Relaxed structures from a DFT study of a Si dangling bond (backed by three Si, a model of the Pb1 centre) near the interface of SiO2 on Si(001)

They can include metastable forms and reference structures, such as a clean host or a free molecule. Learned potentials proposed many of the starting structures, and made any amorphous part.

A reaction's end (H6O86Si166, charge +1, net moment 1 μB), relaxed in r2SCAN:
258
Lattice="12.1738 0 0 0 12.1738 0 -0.3008 0.1299 29.8115" pbc="T T T"
O 0.973 8.326 0.009
O 5.978 6.07 0.106
Si 9.372 11.251 0.104
O 3.82 1.393 0.223
Si 2.469 8.951 0.395
Si 2.268 0.932 0.532
O 10.424 10.084 0.477
Si 4.488 5.554 0.629
Si 11.732 7.676 0.627
Si 7.125 10.571 0.621
Si 5.301 1.927 0.694
Si 11.912 3.913 0.727
Si 7.468 6.62 0.665
Si 9.562 3.284 0.89
O 9.894 0.3 1.017
Si 2.33 10.986 1.688
Si 3.526 7.343 1.83
Si 6.123 0.08 1.925
Si 7.209 8.593 1.929
Si 10.911 9.433 1.923
Si 1.118 2.441 1.952
Si 8.418 4.967 2.034
Si 12.108 5.869 1.992
Si 4.826 3.741 2.074
Si 9.668 1.393 2.216
Si 4.182 11.563 3.145
Si 5.333 8.012 3.24
Si 0.521 10.416 3.161
Si 2.925 3.141 3.315
Si 1.771 6.643 3.259
Si 9.044 9.092 3.329
Si 7.811 0.688 3.434
Si 6.649 4.286 3.411
Si 10.251 5.554 3.388
Si 11.585 1.786 3.45
Si 3.554 1.221 4.569
Si 5.995 6.18 4.648
Si 1.131 8.552 4.551
Si 4.758 9.806 4.633
Si 10.88 3.68 4.702
Si 2.366 4.917 4.729
Si 8.449 10.962 4.674
Si -0.043 12.111 4.725
Si 7.211 2.481 4.792
Si 9.654 7.344 4.764
Si 1.784 0.61 6.02
Si 5.337 1.838 6.026
Si 4.204 5.529 6.042
Si 11.525 7.973 6.022
Si 2.936 9.16 5.976
Si 6.6 10.371 6.014
Si 10.266 11.56 6.05
Si 9.067 3.075 6.084
Si 0.523 4.309 6.053
Si 7.804 6.737 6.063
Si 9.672 1.231 7.405
Si 1.145 2.454 7.374
Si 4.778 3.677 7.39
Si 8.43 4.905 7.42
Si -0.073 6.139 7.399
Si 3.569 7.355 7.384
Si 7.207 8.562 7.416
Si 10.883 9.758 7.423
Si 2.362 10.968 7.388
Si 5.99 12.198 7.385
Si 7.824 0.641 8.74
Si 11.495 1.86 8.749
Si 2.958 3.078 8.746
Si 6.603 4.274 8.764
Si 10.272 5.523 8.755
Si 1.756 6.728 8.752
Si 5.391 7.939 8.773
Si 9.044 9.148 8.776
Si 0.532 10.397 8.763
Si 4.174 11.577 8.754
Si -0.073 0.055 10.123
Si 3.564 1.247 10.102
Si 7.233 2.461 10.122
Si 10.898 3.694 10.114
Si 2.371 4.899 10.117
Si 5.987 6.095 10.139
Si 9.636 7.308 10.139
Si 1.125 8.55 10.097
Si 4.786 9.768 10.123
Si 8.437 11 10.107
Si 1.745 0.663 11.49
Si 5.393 1.849 11.455
Si 9.063 3.105 11.473
Si 0.569 4.277 11.479
Si 4.172 5.494 11.526
Si 7.816 6.681 11.515
Si 11.479 7.928 11.463
Si 2.947 9.139 11.451
Si 6.61 10.4 11.469
Si 10.258 11.631 11.462
Si 9.68 1.3 12.83
Si -0.033 6.104 12.814
Si 7.186 8.551 12.793
Si 10.832 9.77 12.769
Si 2.333 10.963 12.776
Si 5.997 12.227 12.837
Si 1.188 2.485 12.901
Si 4.807 3.64 12.859
Si 8.445 4.866 12.925
Si 3.533 7.346 12.858
Si 8.99 9.202 14.128
Si 0.495 10.328 14.101
Si 4.139 11.554 14.142
Si 7.829 0.751 14.17
Si 11.496 1.907 14.22
Si 10.359 5.511 14.196
Si 5.374 7.98 14.179
Si 3.052 3.012 14.297
Si 6.582 4.226 14.29
Si 1.738 6.694 14.261
Si 9.722 7.404 15.437
Si 8.367 11.068 15.444
Si -0.101 12.158 15.428
Si 5.977 6.164 15.5
Si 3.593 1.102 15.64
Si 10.927 3.715 15.649
Si 2.51 4.891 15.613
Si 1.049 8.545 15.562
Si 4.774 9.785 15.559
Si 7.152 2.394 15.761
Si 7.947 6.595 16.669
Si 10.277 11.445 16.735
Si 1.773 0.109 16.821
Si 2.827 9.354 16.836
Si 6.441 10.932 16.794
Si 8.894 3.555 16.903
Si 0.686 4.328 16.944
Si 11.248 8.466 16.905
Si 5.54 1.053 17.015
Si 4.31 5.573 17.034
O 8.296 5.068 17.138
O 10.735 9.963 17.262
O 2.319 10.823 17.331
O 0.406 5.792 17.601
H 4.8 4.343 17.727
H 10.031 0.157 17.903
O 7.85 7.631 17.921
O 1.26 0.773 18.213
O 1.041 3.359 18.208
O 3.065 8.421 18.172
O 6.892 10.164 18.185
O 9.238 3.105 18.439
O 11.345 7.846 18.409
Si 4.144 7.302 18.672
Si 7.031 8.681 18.831
Si 11.718 6.346 18.853
O 10.38 5.466 18.988
O 5.536 8.083 18.966
Si 1.586 2.1 19.063
Si 4.609 1.352 19.218
O 3.199 2.196 19.242
Si 9.677 4.151 19.61
O 4.33 12.023 19.806
O 3.716 6.72 20.147
O 5.624 2.145 20.201
O 0.433 6.331 20.18
O 7.834 8.816 20.22
O 8.404 4.647 20.441
O 0.795 1.984 20.468
O 10.773 3.423 20.508
H 2.137 11.009 20.588
O 6.069 5.723 20.8
O 10.595 0.876 21.139
O 8.006 1.48 21.071
H 2.416 7.969 21.118
O 8.717 11.152 21.123
Si 3.466 11.391 21.056
Si 11.542 2.2 21.2
Si 4.707 6.358 21.404
Si 6.559 2.036 21.518
Si 7.271 4.932 21.533
Si 8.127 9.706 21.543
Si 9.112 0.447 21.647
Si 0.547 6.934 21.673
O 4.215 10.099 21.678
O 1.725 8.031 21.785
O 6.734 3.523 22.131
O 11.324 7.64 22.057
O 3.354 0.355 22.205
O 5.07 7.704 22.208
O 4.003 5.245 22.335
O 6.728 9.828 22.331
O 9.207 9.041 22.521
O 5.871 1.075 22.637
O 0.785 5.662 22.643
Si 5.24 9.264 22.595
O 11.777 2.648 22.735
O 7.779 5.851 22.767
Si 4.345 1.136 23.209
O 3.906 2.685 23.171
O 9.97 4.575 23.201
Si 10.4 8.236 23.225
O 9.022 0.54 23.263
Si 3.878 4.229 23.591
Si 10.997 3.514 23.86
Si 8.958 5.656 23.86
O 9.743 7.042 24.111
Si 1.077 5.299 24.182
O 11.299 9.148 24.225
O 4.98 9.433 24.195
O 2.457 4.493 24.302
O 11.291 0.238 24.461
Si 9.842 0.937 24.589
O 4.252 0.451 24.682
O -0.095 4.325 24.747
O 5.046 4.508 24.686
O 10.089 2.525 24.757
O 1.143 6.665 25.029
O 1.698 11.999 24.959
O 4.807 7.051 25.132
O 8.387 5.113 25.262
Si 5.435 8.506 25.448
O 7.063 8.49 25.599
Si 0.22 12.16 25.602
Si 11.184 9.381 25.833
Si 3.088 12.279 25.755
O 9.053 0.445 25.889
Si 4.948 5.619 25.86
O 9.59 9.431 26.093
O -0.24 10.754 26.301
Si 1.118 7.378 26.474
O 2.261 8.524 26.501
O 0.313 1.321 26.562
O 11.864 8.138 26.64
Si 8.075 9.262 26.611
O 2.912 1.398 26.728
Si 7.749 5.07 26.736
O 3.31 11.01 26.729
O 3.678 5.256 26.773
O 6.281 5.742 26.756
O 7.453 10.745 26.821
O 4.821 8.975 26.878
O 7.461 3.545 27.178
Si 3.326 9.482 27.246
Si 8.275 12.091 27.177
Si 1.557 1.932 27.446
O 1.747 3.553 27.615
O 1.382 6.213 27.593
O 7.266 1.026 27.765
Si 2.473 5.01 27.806
O 8.735 5.863 27.759
O 8.175 8.467 28.017
Si 7.286 2.511 28.395
O 9.329 11.731 28.354
Si 8.741 7.146 28.779
O 3.023 9.386 28.841
O 1.275 1.219 28.881
H -0.153 4.282 29.133
O 5.896 2.616 29.241
H 6.029 10.484 29.194
O 8.561 2.792 29.347
O 3.153 5.156 29.279
O 10.27 7.414 29.323

A reaction's end (H6O86Si166, charge +1, net moment 1 μB), relaxed in r2SCAN:
258
Lattice="12.1738 0 0 0 12.1738 0 -0.3008 0.1299 29.8115" pbc="T T T"
O 5.976 6.063 0.095
Si 9.496 11.271 0.069
O 3.871 1.295 0.287
Si 2.459 8.92 0.383
O 10.564 10.123 0.441
Si 2.281 0.921 0.551
Si 5.318 1.984 0.629
Si 4.486 5.55 0.624
Si 11.736 7.649 0.621
Si 7.282 10.524 0.566
Si 11.918 3.909 0.711
Si 7.467 6.605 0.65
Si 9.563 3.302 0.885
O 9.964 0.331 0.993
Si 6.469 0.2 1.688
Si 2.233 10.953 1.654
Si 3.516 7.331 1.816
Si 1.131 2.444 1.938
Si 7.209 8.581 1.91
Si 10.931 9.417 1.903
Si 8.427 4.978 2.039
Si 12.111 5.855 1.984
Si 4.835 3.741 2.065
Si 9.73 1.415 2.201
H 5.13 11.776 2.356
Si 5.321 8.012 3.218
Si 0.485 10.394 3.202
Si 2.925 3.154 3.302
Si 1.768 6.635 3.26
Si 9.049 9.1 3.298
Si 3.857 11.46 3.333
Si 6.655 4.294 3.404
Si 10.259 5.557 3.391
Si 7.893 0.708 3.456
Si 11.619 1.798 3.462
Si 3.517 1.264 4.605
Si 5.998 6.188 4.636
Si 1.125 8.531 4.561
Si 10.882 3.684 4.702
Si 2.372 4.92 4.728
Si 4.744 9.748 4.679
Si 8.448 10.944 4.664
Si 12.114 12.112 4.736
Si 7.21 2.496 4.785
Si 9.659 7.351 4.751
Si 5.347 1.829 6.03
Si 4.209 5.532 6.04
Si 11.518 7.969 6.032
Si 2.91 9.128 6.015
Si 6.599 10.377 6.021
Si 1.756 0.605 6.053
Si 9.069 3.075 6.087
Si 0.526 4.308 6.056
Si 7.807 6.743 6.053
Si 10.253 11.556 6.06
Si 9.663 1.23 7.408
Si 1.135 2.463 7.39
Si 4.781 3.679 7.384
Si 8.429 4.91 7.415
Si -0.075 6.133 7.403
Si 3.567 7.334 7.408
Si 7.205 8.558 7.413
Si 10.878 9.755 7.429
Si 2.357 10.96 7.402
Si 5.986 12.194 7.394
Si 7.822 0.639 8.748
Si 2.96 3.079 8.748
Si 11.486 1.857 8.759
Si 6.602 4.274 8.764
Si 10.268 5.521 8.757
Si 1.746 6.719 8.767
Si 5.392 7.939 8.78
Si 9.04 9.145 8.781
Si 0.526 10.393 8.774
Si 4.172 11.571 8.763
Si -0.079 0.054 10.131
Si 3.561 1.247 10.103
Si 7.23 2.462 10.124
Si 10.891 3.694 10.119
Si 2.371 4.894 10.127
Si 5.987 6.092 10.143
Si 9.634 7.304 10.145
Si 1.121 8.547 10.108
Si 4.785 9.763 10.131
Si 8.432 10.996 10.112
Si 1.744 0.662 11.493
Si 5.39 1.847 11.457
Si 9.058 3.104 11.479
Si 0.564 4.274 11.485
Si 4.169 5.496 11.532
Si 7.813 6.678 11.52
Si 11.475 7.925 11.47
Si 2.946 9.137 11.456
Si 6.609 10.395 11.476
Si 10.255 11.625 11.469
Si 9.677 1.298 12.833
Si -0.035 6.101 12.822
Si 7.185 8.547 12.802
Si 10.828 9.766 12.781
Si 2.331 10.962 12.78
Si 5.994 12.224 12.84
Si 1.184 2.483 12.904
Si 4.806 3.639 12.862
Si 8.443 4.865 12.932
Si 3.53 7.347 12.868
Si 8.987 9.196 14.134
Si 0.497 10.325 14.101
Si 4.139 11.553 14.144
Si 7.827 0.749 14.172
Si 11.494 1.903 14.223
Si 10.354 5.512 14.199
Si 5.372 7.978 14.182
Si 3.049 3.012 14.298
Si 6.577 4.226 14.294
Si 1.734 6.697 14.264
Si 8.367 11.067 15.448
Si -0.102 12.154 15.43
Si 5.976 6.164 15.507
Si 9.72 7.402 15.451
Si 3.591 1.102 15.64
Si 10.925 3.714 15.647
Si 2.506 4.891 15.613
Si 1.048 8.547 15.572
Si 4.773 9.784 15.565
Si 7.152 2.392 15.762
Si 7.944 6.59 16.67
Si 10.277 11.443 16.735
Si 1.773 0.107 16.82
Si 2.828 9.356 16.834
Si 6.441 10.929 16.793
Si 8.895 3.553 16.901
Si 0.684 4.328 16.939
Si 11.249 8.466 16.904
Si 5.54 1.051 17.01
Si 4.304 5.571 17.034
O 8.294 5.062 17.145
O 10.729 9.962 17.268
O 2.32 10.825 17.335
O 0.407 5.792 17.599
H 4.794 4.345 17.732
H 10.031 0.159 17.901
O 7.848 7.624 17.927
O 1.258 0.774 18.212
O 1.039 3.361 18.207
O 3.062 8.424 18.176
O 6.892 10.162 18.186
O 9.25 3.1 18.435
O 11.35 7.849 18.412
Si 4.14 7.303 18.668
Si 11.723 6.349 18.85
Si 7.028 8.678 18.829
O 10.386 5.468 18.992
O 5.533 8.082 18.97
Si 1.586 2.101 19.058
Si 4.611 1.356 19.21
O 3.198 2.196 19.24
Si 9.681 4.151 19.603
O 4.339 12.027 19.803
O 3.713 6.722 20.147
O 5.621 2.153 20.197
O 0.441 6.332 20.177
O 7.827 8.815 20.223
O 8.4 4.644 20.427
O 0.796 1.986 20.466
O 10.768 3.425 20.515
H 2.145 11.003 20.579
O 6.066 5.727 20.793
Si 3.473 11.392 21.047
O 10.595 0.874 21.128
O 8.007 1.49 21.063
H 2.427 7.968 21.109
O 8.704 11.159 21.114
Si 11.541 2.198 21.193
Si 4.706 6.36 21.399
Si 6.559 2.044 21.511
Si 7.272 4.935 21.519
Si 8.127 9.709 21.538
Si 9.11 0.452 21.633
Si 0.559 6.937 21.667
O 4.224 10.104 21.678
O 1.745 8.023 21.788
O 6.735 3.53 22.128
O 11.342 7.654 22.053
O 3.354 0.356 22.198
O 5.07 7.703 22.211
O 4.007 5.246 22.335
O 6.736 9.822 22.345
O 9.222 9.057 22.511
O 5.873 1.082 22.632
O 0.785 5.662 22.641
Si 5.243 9.264 22.594
O 11.775 2.637 22.734
O 7.789 5.861 22.747
Si 4.346 1.137 23.199
O 3.902 2.684 23.175
O 9.982 4.583 23.19
Si 10.412 8.25 23.214
O 9.026 0.546 23.25
Si 3.88 4.231 23.588
Si 8.969 5.669 23.836
Si 10.999 3.514 23.852
O 9.752 7.053 24.096
Si 1.079 5.299 24.177
O 11.303 9.159 24.226
O 4.976 9.433 24.195
O 2.462 4.499 24.305
O 11.275 0.239 24.485
Si 9.828 0.947 24.582
O 4.253 0.444 24.671
O -0.091 4.32 24.742
O 5.049 4.506 24.685
O 10.084 2.533 24.753
O 1.141 6.664 25.027
O 1.691 12.011 24.954
O 4.828 7.051 25.144
O 8.395 5.132 25.24
Si 5.438 8.515 25.45
O 7.065 8.514 25.603
Si 0.218 12.162 25.61
Si 3.088 12.28 25.742
Si 11.189 9.384 25.833
O 9.005 0.463 25.866
Si 4.958 5.614 25.86
O 9.595 9.446 26.098
O -0.229 10.751 26.309
Si 1.116 7.376 26.472
O 2.26 8.521 26.503
O 0.317 1.314 26.583
O 11.863 8.136 26.639
Si 8.083 9.264 26.62
O 2.923 1.403 26.715
Si 7.767 5.059 26.712
O 3.299 11.012 26.722
O 3.686 5.262 26.776
O 6.292 5.713 26.761
O 4.819 8.983 26.88
O 7.469 10.743 26.884
O 7.513 3.519 27.125
Si 3.321 9.486 27.243
Si 8.29 12.102 27.185
Si 1.574 1.932 27.442
O 1.755 3.551 27.61
O 1.384 6.21 27.591
O 7.273 1.016 27.803
Si 2.477 5.011 27.801
O 8.746 5.838 27.753
O 8.186 8.443 28.009
O 9.404 11.779 28.322
Si 7.279 2.529 28.364
Si 8.746 7.122 28.769
O 3.017 9.396 28.842
O 1.327 1.222 28.886
O 5.845 2.685 29.139
H -0.145 4.285 29.119
O 3.151 5.144 29.277
O 10.268 7.396 29.321
O 8.507 2.809 29.372
O 0.67 8.424 29.794

A reaction's end (H6O86Si166, charge +1, net moment 1 μB), relaxed in HSE06:
258
Lattice="12.1738 0 0 0 12.1738 0 -0.3008 0.1299 29.8115" pbc="T T T"
O 0.971 8.329 0.042
O 5.983 6.08 0.137
Si 9.379 11.264 0.129
O 3.826 1.381 0.264
Si 2.466 8.954 0.412
O 10.433 10.106 0.512
Si 2.273 0.931 0.562
Si 4.491 5.561 0.64
Si 7.135 10.575 0.65
Si 5.308 1.921 0.718
Si 7.471 6.627 0.69
Si 11.727 7.683 0.651
Si 11.909 3.914 0.764
Si 9.563 3.294 0.926
O 9.884 0.319 1.034
Si 2.333 10.985 1.712
Si 3.526 7.345 1.843
Si 10.913 9.439 1.947
Si 6.126 0.078 1.952
Si 1.119 2.441 1.978
Si 12.106 5.875 2.015
Si 7.212 8.598 1.954
Si 4.827 3.744 2.084
Si 8.419 4.977 2.062
Si 9.666 1.399 2.241
Si 0.526 10.415 3.183
Si 4.184 11.561 3.163
Si 2.929 3.145 3.329
Si 1.774 6.646 3.274
Si 5.332 8.014 3.253
Si 9.046 9.094 3.35
Si 6.647 4.289 3.426
Si 10.252 5.56 3.409
Si 7.812 0.689 3.457
Si 11.587 1.784 3.469
Si 3.556 1.222 4.579
Si 1.135 8.552 4.566
Si 4.759 9.806 4.649
Si 10.881 3.681 4.712
Si 2.368 4.919 4.741
Si 5.994 6.183 4.658
Si 8.45 10.962 4.691
Si -0.043 12.11 4.742
Si 7.21 2.484 4.805
Si 9.656 7.348 4.782
Si 1.786 0.612 6.028
Si 5.337 1.839 6.034
Si 11.528 7.974 6.033
Si 2.937 9.16 5.987
Si 6.6 10.37 6.024
Si 9.068 3.077 6.091
Si 0.525 4.309 6.059
Si 4.206 5.531 6.051
Si 7.803 6.738 6.072
Si 10.266 11.559 6.061
Si 9.672 1.232 7.409
Si 1.146 2.455 7.377
Si 4.778 3.678 7.394
Si 8.43 4.906 7.424
Si -0.072 6.139 7.403
Si 3.57 7.356 7.39
Si 7.207 8.562 7.422
Si 10.884 9.758 7.431
Si 2.363 10.969 7.393
Si 5.99 12.198 7.389
Si 7.823 0.642 8.74
Si 11.495 1.862 8.748
Si 2.958 3.078 8.745
Si 6.603 4.274 8.764
Si 10.273 5.523 8.755
Si 1.756 6.727 8.753
Si 5.391 7.939 8.775
Si 9.045 9.147 8.777
Si 0.533 10.399 8.764
Si 4.175 11.579 8.754
Si -0.073 0.058 10.119
Si 3.563 1.248 10.098
Si 7.233 2.461 10.118
Si 10.897 3.695 10.11
Si 2.371 4.898 10.113
Si 5.987 6.093 10.135
Si 9.636 7.306 10.135
Si 1.124 8.55 10.092
Si 4.786 9.769 10.118
Si 8.437 11.001 10.101
Si 5.392 1.849 11.446
Si 2.947 9.139 11.441
Si 1.743 0.665 11.482
Si 9.063 3.105 11.465
Si 0.569 4.276 11.471
Si 4.171 5.492 11.517
Si 7.817 6.677 11.508
Si 11.479 7.927 11.454
Si 6.61 10.402 11.459
Si 10.257 11.633 11.453
Si 9.679 1.301 12.819
Si 4.804 3.639 12.848
Si -0.035 6.103 12.799
Si 3.531 7.345 12.842
Si 7.185 8.55 12.775
Si 10.832 9.77 12.754
Si 2.331 10.963 12.76
Si 5.998 12.228 12.824
Si 1.186 2.485 12.891
Si 8.442 4.862 12.915
Si 8.988 9.205 14.105
Si 0.496 10.325 14.083
Si 4.138 11.556 14.119
Si 7.827 0.754 14.157
Si 11.494 1.905 14.206
Si 10.357 5.508 14.178
Si 1.737 6.693 14.241
Si 5.373 7.979 14.155
Si 3.05 3.012 14.285
Si 6.577 4.223 14.277
Si 9.719 7.405 15.407
Si 8.369 11.068 15.422
Si -0.102 12.154 15.408
Si 5.973 6.165 15.476
Si 1.051 8.542 15.54
Si 4.772 9.787 15.526
Si 3.591 1.098 15.618
Si 10.924 3.713 15.632
Si 2.504 4.894 15.596
Si 7.142 2.391 15.747
Si 7.944 6.6 16.637
Si 10.28 11.434 16.712
Si 1.775 0.099 16.796
Si 2.833 9.35 16.807
Si 6.437 10.931 16.76
Si 8.884 3.56 16.88
Si 0.685 4.321 16.927
Si 11.248 8.456 16.872
Si 5.53 1.041 16.997
Si 4.31 5.571 17.008
O 8.292 5.073 17.096
O 10.739 9.952 17.226
O 2.323 10.816 17.297
O 0.401 5.771 17.603
H 4.798 4.338 17.691
H 10.035 0.137 17.886
O 7.852 7.638 17.886
O 3.083 8.413 18.135
O 6.879 10.159 18.147
O 1.266 0.759 18.189
O 1.054 3.336 18.17
O 9.212 3.114 18.417
O 11.335 7.832 18.372
Si 4.154 7.297 18.647
Si 11.701 6.339 18.837
Si 7.033 8.683 18.8
O 5.548 8.071 18.939
Si 1.586 2.085 19.039
O 10.366 5.459 18.972
Si 4.599 1.325 19.213
O 3.196 2.179 19.228
Si 9.664 4.147 19.592
O 4.304 12.009 19.814
O 3.73 6.719 20.123
O 5.629 2.104 20.187
O 0.397 6.335 20.173
O 7.837 8.834 20.184
O 0.781 1.974 20.436
O 8.406 4.643 20.442
O 10.759 3.401 20.472
H 2.119 11.002 20.622
O 6.082 5.736 20.799
O 10.588 0.869 21.138
O 8 1.462 21.094
H 2.409 7.954 21.072
O 8.718 11.146 21.135
Si 3.453 11.388 21.076
Si 11.534 2.192 21.175
Si 4.71 6.357 21.387
Si 6.549 2.02 21.515
Si 7.27 4.922 21.529
Si 8.12 9.698 21.524
Si 9.113 0.437 21.661
Si 0.534 6.96 21.652
O 1.704 8.065 21.715
O 4.207 10.105 21.703
O 6.716 3.515 22.101
O 11.322 7.663 22.057
O 3.349 0.357 22.219
O 5.046 7.7 22.204
O 4.011 5.233 22.304
O 6.72 9.807 22.305
O 9.189 9.022 22.503
O 5.858 1.081 22.647
O 0.798 5.702 22.63
Si 5.235 9.255 22.597
O 11.773 2.655 22.704
O 7.771 5.817 22.78
Si 4.335 1.142 23.222
O 3.898 2.688 23.18
O 9.971 4.572 23.204
Si 10.383 8.237 23.221
O 9.042 0.53 23.276
Si 3.881 4.238 23.572
Si 11.008 3.513 23.842
Si 8.957 5.643 23.865
O 9.73 7.035 24.094
Si 1.085 5.318 24.161
O 11.265 9.15 24.23
O 5.001 9.42 24.198
O 2.465 4.519 24.277
O 11.304 0.243 24.484
Si 9.856 0.939 24.6
O 4.243 0.463 24.696
O 10.111 2.525 24.747
O -0.078 4.328 24.712
O 5.047 4.527 24.663
O 1.148 6.669 25.026
O 1.699 12.002 24.981
O 4.807 7.057 25.165
O 8.407 5.11 25.28
Si 5.437 8.511 25.468
O 7.06 8.503 25.637
Si 0.225 12.154 25.625
Si 11.179 9.372 25.839
Si 3.088 12.284 25.773
O 9.069 0.459 25.905
Si 4.951 5.612 25.858
O 9.592 9.417 26.124
O -0.242 10.742 26.303
Si 1.126 7.374 26.473
O 2.262 8.524 26.515
O 0.321 1.303 26.599
O 11.873 8.13 26.633
Si 8.078 9.27 26.641
Si 7.759 5.071 26.748
O 6.286 5.725 26.746
O 3.304 11.013 26.743
O 2.914 1.397 26.751
O 3.691 5.221 26.772
O 7.474 10.76 26.841
O 4.813 8.991 26.888
O 7.476 3.554 27.209
Si 8.296 12.104 27.196
Si 3.318 9.488 27.26
Si 1.563 1.927 27.473
O 1.752 3.548 27.64
O 1.401 6.205 27.581
O 7.292 1.04 27.782
Si 2.487 5.003 27.81
O 8.727 5.881 27.772
O 8.173 8.478 28.047
Si 7.298 2.519 28.422
O 9.338 11.74 28.38
Si 8.739 7.155 28.799
O 1.288 1.223 28.911
O 3.01 9.392 28.854
H -0.16 4.277 29.169
H 6.039 10.49 29.226
O 5.905 2.599 29.265
O 3.168 5.174 29.277
O 8.56 2.813 29.382
O 10.264 7.42 29.352
